Relaxed point defects in ZnBeSe2 (Pmn21)

Each is one defect in a periodic cell, named by the atoms that it adds and removes. Nearby atoms may have rearranged, and its site needn't be the most stable one. Unless it was free, the lattice is the bulk crystal's, which may come from another functional.

Be in place of one Se atom (Be17Se31Zn16, charge -3, atomic moments summing to 0.5 μB), relaxed in r2SCAN:
64
Lattice="-7.6058 0 6.2862 7.6058 0 6.2862 0 13.2827 0" pbc="T T T"
Zn 0.216 0.362 0.316
Se 1.912 10.467 2.134
Se -0.012 7.023 2.179
Se -1.925 10.525 2.174
Be -0.125 1.116 2.257
Se -1.939 4.003 2.405
Se 1.892 3.969 2.407
Zn 1.209 12.814 2.774
Be -1.946 6.099 3.017
Be 1.918 6.075 3.017
Zn -0.022 9.333 3.024
Be -0.054 2.923 3.096
Zn -1.36 12.902 3.179
Se 3.809 2.747 5.335
Se -3.811 2.757 5.331
Se 0.001 2.8 5.335
Se -5.7 6.238 5.335
Se 5.696 6.228 5.335
Se -1.9 6.255 5.328
Se 1.908 6.254 5.328
Se -5.639 12.421 5.362
Se 1.95 12.498 5.418
Se -3.776 9.324 5.519
Se 0 9.362 5.509
Se 3.809 9.36 5.53
Se 5.803 12.498 5.458
Se -1.917 12.493 5.567
Zn 0.054 0.484 6.186
Zn -5.753 3.912 6.243
Zn -1.899 3.946 6.234
Zn 1.901 3.941 6.234
Zn 5.753 3.89 6.243
Be -3.794 7.2 6.175
Be 0.005 7.222 6.163
Be 3.802 7.221 6.171
Be -5.671 10.377 6.2
Be 5.708 10.436 6.232
Be 1.904 10.457 6.215
Zn 3.868 0.428 6.262
Zn -3.842 0.479 6.295
Be -1.894 10.414 6.256
Se 1.882 10.516 8.436
Se -3.789 7.038 8.475
Se -0.007 7.009 8.469
Se 3.765 7.05 8.468
Se -1.896 10.508 8.475
Se -0.015 0.787 8.604
Se -3.982 0.72 8.677
Se 3.958 0.741 8.654
Se -1.936 3.904 8.68
Se 1.916 3.912 8.681
Be -1.916 6.04 9.325
Be 1.9 6.047 9.324
Zn 3.804 9.348 9.344
Zn 1.97 12.847 9.278
Be -3.864 2.822 9.376
Be 3.833 2.835 9.366
Be -0.005 2.891 9.375
Zn -3.806 9.339 9.369
Zn 0.001 9.316 9.367
Zn -1.988 12.839 9.368
Se 0.011 2.736 11.561
Se 0.006 9.332 11.811
Be -0.006 7.197 12.457

Be in place of one Se atom (Be17Se31Zn16, charge -5, atomic moments summing to 0.5 μB), loosely relaxed in r2SCAN:
64
Lattice="-7.6058 0 6.2862 7.6058 0 6.2862 0 13.2827 0" pbc="T T T"
Be -0.008 6.451 1.89
Se -1.823 10.406 2.15
Se 1.81 10.406 2.148
Se -0.002 0.72 2.354
Zn 0 8.44 2.404
Se -1.989 3.74 2.585
Se 1.985 3.74 2.575
Be -1.74 6.004 2.992
Be 1.731 6.004 2.984
Zn -1.904 12.657 3.019
Zn 1.903 12.659 3.019
Be -3.859 2.791 3.248
Be 0 2.824 3.185
Be 3.858 2.793 3.241
Se -5.619 6.453 5.102
Se 5.615 6.457 5.1
Se -1.887 6.264 5.312
Se 1.883 6.261 5.309
Se -3.985 2.839 5.436
Se 0.002 2.78 5.412
Se 3.989 2.841 5.432
Se -3.757 9.413 5.491
Se -0.001 9.382 5.473
Se 3.758 9.413 5.488
Se -5.695 12.534 5.528
Se -1.904 12.526 5.474
Se 1.909 12.522 5.474
Se 5.701 12.541 5.528
Be -3.774 7.237 6.088
Be 3.769 7.235 6.087
Be -0.001 7.257 6.118
Zn 0.003 0.519 6.242
Zn -3.784 0.617 6.227
Zn 3.786 0.618 6.228
Zn -2.012 3.952 6.2
Zn 2.016 3.953 6.199
Be -5.686 10.431 6.224
Be -1.836 10.406 6.204
Be 1.837 10.404 6.203
Be 5.686 10.434 6.226
Zn -6.429 5.025 6.915
Zn 6.402 5.02 6.916
Se -3.821 6.978 8.366
Se -0.004 6.988 8.394
Se 3.812 6.971 8.363
Se -1.925 10.46 8.447
Se 1.922 10.458 8.446
Se -3.764 0.704 8.672
Se -0.002 0.741 8.66
Se 3.765 0.704 8.672
Se -1.9 3.877 8.671
Se 1.899 3.875 8.668
Be -1.953 6.061 9.203
Be 1.946 6.056 9.202
Zn -3.879 9.233 9.304
Zn 3.869 9.224 9.306
Zn -0.001 9.254 9.307
Zn -1.886 12.695 9.409
Zn 1.885 12.694 9.407
Be 0.001 2.867 9.468
Se 0.015 2.889 11.633
Se -0.001 9.465 11.718
Zn 0.006 0.694 12.455
Be -0.008 7.323 12.522

Se in place of one Zn atom (Be32Se65Zn31, charge +2), relaxed in r2SCAN:
128
Lattice="-7.6058 0 -12.5724 -7.6058 0 12.5724 -7.6058 13.2827 0" pbc="T T T"
Se -11.415 6.989 -10.392
Se -13.301 10.492 -10.396
Se -7.606 0.765 -10.227
Se -9.505 3.905 -10.187
Be -7.606 2.862 -9.472
Be -9.569 6.022 -9.504
Zn -13.319 12.755 -9.468
Zn -11.489 9.215 -9.436
Se -11.409 2.784 -7.258
Se -7.605 2.778 -7.255
Se -13.312 6.253 -7.241
Se -9.506 6.261 -7.244
Se -17.108 12.502 -7.075
Se -13.318 12.503 -7.075
Se -15.212 9.352 -7.039
Se -11.422 9.35 -7.015
Be -15.212 7.203 -6.395
Be -11.418 7.191 -6.381
Zn -11.383 0.538 -6.339
Zn -7.607 0.527 -6.335
Zn -13.312 3.973 -6.34
Zn -9.504 3.967 -6.34
Be -17.094 10.408 -6.332
Be -13.33 10.408 -6.332
Se -15.212 7.001 -4.108
Se -11.412 7.005 -4.103
Se -7.607 7.012 -4.089
Se -17.113 10.495 -4.11
Se -13.31 10.495 -4.11
Se -9.52 10.5 -4.091
Se -11.405 0.774 -3.939
Se -7.605 0.773 -3.933
Se -3.806 0.774 -3.939
Se -13.311 3.906 -3.899
Se -9.507 3.913 -3.899
Se -5.705 3.913 -3.899
Be -13.311 6.048 -3.273
Be -9.517 6.053 -3.251
Zn -15.211 9.281 -3.256
Be -11.408 2.875 -3.196
Be -7.606 2.876 -3.197
Be -3.804 2.875 -3.197
Be -5.696 6.052 -3.25
Zn -11.424 9.277 -3.216
Zn -7.606 9.3 -3.194
Zn -17.112 12.756 -3.219
Zn -13.31 12.757 -3.216
Zn -9.511 12.769 -3.195
Se -15.21 2.773 -0.968
Se -11.401 2.777 -0.97
Se -7.604 2.781 -0.971
Se -3.808 2.776 -0.97
Se -17.125 6.244 -0.979
Se -13.298 6.244 -0.98
Se -9.503 6.256 -0.961
Se -5.708 6.256 -0.961
Se -19.013 9.346 -0.756
Se -15.214 9.331 -0.773
Se -11.414 9.345 -0.756
Se -20.922 12.491 -0.795
Se -17.118 12.496 -0.802
Se -13.31 12.493 -0.799
Se -9.505 12.491 -0.795
Se -7.607 9.351 -0.749
Be -15.211 7.164 -0.217
Be -17.106 10.386 -0.161
Be -13.321 10.383 -0.162
Zn -15.214 0.517 -0.06
Zn -11.426 0.521 -0.082
Zn -7.608 0.522 -0.099
Zn -3.789 0.521 -0.082
Zn -17.114 3.964 -0.072
Zn -13.307 3.964 -0.072
Zn -9.503 3.976 -0.056
Zn -5.705 3.976 -0.056
Be -19.019 7.195 -0.123
Be -11.404 7.193 -0.124
Be -7.606 7.202 -0.102
Be -20.917 10.396 -0.059
Be -9.508 10.395 -0.059
Se -15.209 6.857 2.098
Se -17.192 10.546 2.141
Se -13.238 10.537 2.148
Se -11.403 6.984 2.179
Se -7.606 7.004 2.192
Se -9.52 10.491 2.177
Se -11.43 0.769 2.332
Se -7.606 0.777 2.321
Se -3.781 0.769 2.332
Se -13.312 3.903 2.385
Se -9.504 3.907 2.391
Se -5.706 3.909 2.392
Se -15.213 9.336 3.033
Be -11.395 2.871 3.099
Be -7.605 2.881 3.096
Be -3.817 2.872 3.099
Be -13.249 6.019 3.068
Be -9.49 6.042 3.051
Be -5.72 6.044 3.051
Zn -11.325 9.206 3.14
Zn -7.605 9.27 3.091
Zn -9.497 12.755 3.105
Zn -17.118 12.876 3.146
Zn -13.306 12.876 3.148
Se -11.407 2.784 5.315
Se -7.604 2.776 5.314
Se -13.31 6.259 5.328
Se -9.504 6.253 5.331
Se -17.122 12.518 5.51
Se -13.303 12.517 5.511
Se -11.397 9.349 5.559
Se -15.21 9.391 5.733
Zn -11.436 0.538 6.233
Zn -13.311 3.965 6.232
Zn -9.503 3.973 6.232
Be -15.211 7.152 6.205
Be -11.399 7.19 6.193
Zn -7.607 0.535 6.252
Be -17.184 10.444 6.274
Be -13.239 10.444 6.277
Se -11.407 7.004 8.47
Se -13.297 10.501 8.483
Se -7.606 0.77 8.642
Se -9.506 3.906 8.673
Be -9.507 6.048 9.301
Be -7.606 2.873 9.378
Zn -11.393 9.276 9.358
Zn -13.305 12.769 9.378

Se in place of one Be atom (Be31Se65Zn32, charge +2), relaxed in r2SCAN:
128
Lattice="-7.6058 0 -12.5724 -7.6058 0 12.5724 -7.6058 13.2827 0" pbc="T T T"
Se -11.429 7.028 -10.41
Se -13.316 10.508 -10.393
Se -7.604 0.776 -10.228
Se -9.513 3.9 -10.213
Be -9.551 6.039 -9.673
Be -7.606 2.875 -9.511
Zn -11.431 9.302 -9.497
Zn -13.31 12.766 -9.487
Se -9.783 6.122 -7.354
Se -11.441 2.765 -7.271
Se -7.604 2.791 -7.274
Se -13.344 6.254 -7.248
Se -17.112 12.516 -7.085
Se -13.313 12.516 -7.085
Se -15.212 9.365 -7.033
Se -11.435 9.361 -7.039
Be -15.211 7.23 -6.373
Be -11.538 7.249 -6.351
Zn -11.403 0.518 -6.336
Zn -7.607 0.523 -6.34
Zn -9.529 3.855 -6.31
Zn -13.325 3.974 -6.33
Be -17.089 10.424 -6.33
Be -13.333 10.424 -6.33
Se -15.212 7.029 -4.095
Se -11.431 7.027 -4.09
Se -17.106 10.507 -4.111
Se -13.316 10.508 -4.111
Se -9.528 10.506 -4.104
Se -11.403 0.778 -3.942
Se -7.605 0.785 -3.941
Se -3.806 0.778 -3.943
Se -13.312 3.923 -3.89
Se -9.509 3.922 -3.886
Se -5.702 3.922 -3.885
Se -7.606 7.048 -3.78
Be -11.421 2.871 -3.192
Be -7.606 2.871 -3.177
Be -3.79 2.871 -3.192
Be -9.604 6.031 -3.191
Be -5.608 6.031 -3.191
Be -13.332 6.064 -3.243
Zn -15.21 9.309 -3.192
Zn -11.432 9.309 -3.187
Zn -17.106 12.764 -3.197
Zn -13.314 12.765 -3.197
Zn -9.512 12.781 -3.193
Zn -7.604 9.444 -3.126
Se -15.211 2.776 -0.981
Se -11.402 2.78 -0.975
Se -7.605 2.785 -0.964
Se -3.807 2.78 -0.975
Se -17.11 6.265 -0.959
Se -13.312 6.264 -0.959
Se -9.518 6.255 -0.936
Se -5.694 6.255 -0.936
Se -19.017 9.368 -0.75
Se -11.408 9.368 -0.75
Se -20.918 12.511 -0.796
Se -17.113 12.513 -0.8
Se -13.312 12.513 -0.8
Se -9.508 12.511 -0.797
Se -15.212 9.366 -0.745
Se -7.607 9.376 -0.711
Zn -15.213 0.523 -0.057
Zn -11.41 0.523 -0.066
Zn -7.607 0.523 -0.062
Zn -3.804 0.523 -0.066
Zn -17.112 3.974 -0.098
Zn -13.309 3.974 -0.098
Be -19.004 7.226 -0.124
Be -15.211 7.216 -0.137
Be -11.419 7.227 -0.124
Be -7.606 7.216 -0.101
Be -17.117 10.415 -0.068
Be -13.306 10.415 -0.068
Zn -9.508 3.964 -0.047
Zn -5.702 3.964 -0.048
Be -20.907 10.421 -0.04
Be -9.517 10.421 -0.04
Se -15.212 6.994 2.185
Se -11.39 7.03 2.162
Se -7.606 7.028 2.182
Se -17.142 10.509 2.164
Se -13.28 10.509 2.164
Se -9.499 10.508 2.18
Se -11.41 0.772 2.338
Se -7.605 0.774 2.343
Se -3.799 0.772 2.338
Se -13.304 3.9 2.36
Se -9.504 3.921 2.395
Se -5.707 3.921 2.395
Be -13.268 6.039 2.899
Zn -15.211 9.306 2.901
Be -9.493 6.065 3.021
Be -5.719 6.065 3.021
Be -11.399 2.867 3.071
Be -7.606 2.873 3.088
Be -3.812 2.867 3.071
Zn -11.384 9.304 3.074
Zn -7.604 9.307 3.093
Zn -17.114 12.773 3.07
Zn -13.306 12.774 3.069
Zn -9.504 12.767 3.085
Se -13.035 6.122 5.221
Se -11.374 2.765 5.301
Se -7.604 2.777 5.312
Se -9.473 6.255 5.324
Se -15.211 9.572 5.436
Se -11.383 9.361 5.533
Se -17.108 12.508 5.479
Se -13.316 12.51 5.479
Zn -11.415 0.517 6.235
Zn -7.607 0.531 6.243
Zn -9.49 3.975 6.242
Se -15.21 7.178 6.168
Be -11.278 7.25 6.222
Zn -13.284 3.852 6.265
Be -17.225 10.458 6.273
Be -13.197 10.459 6.272
Se -11.387 7.027 8.482
Se -13.287 10.507 8.468
Se -7.605 0.772 8.635
Se -9.505 3.923 8.681
Be -9.485 6.064 9.329
Be -7.606 2.874 9.374
Zn -11.384 9.308 9.385
Zn -13.303 12.781 9.379
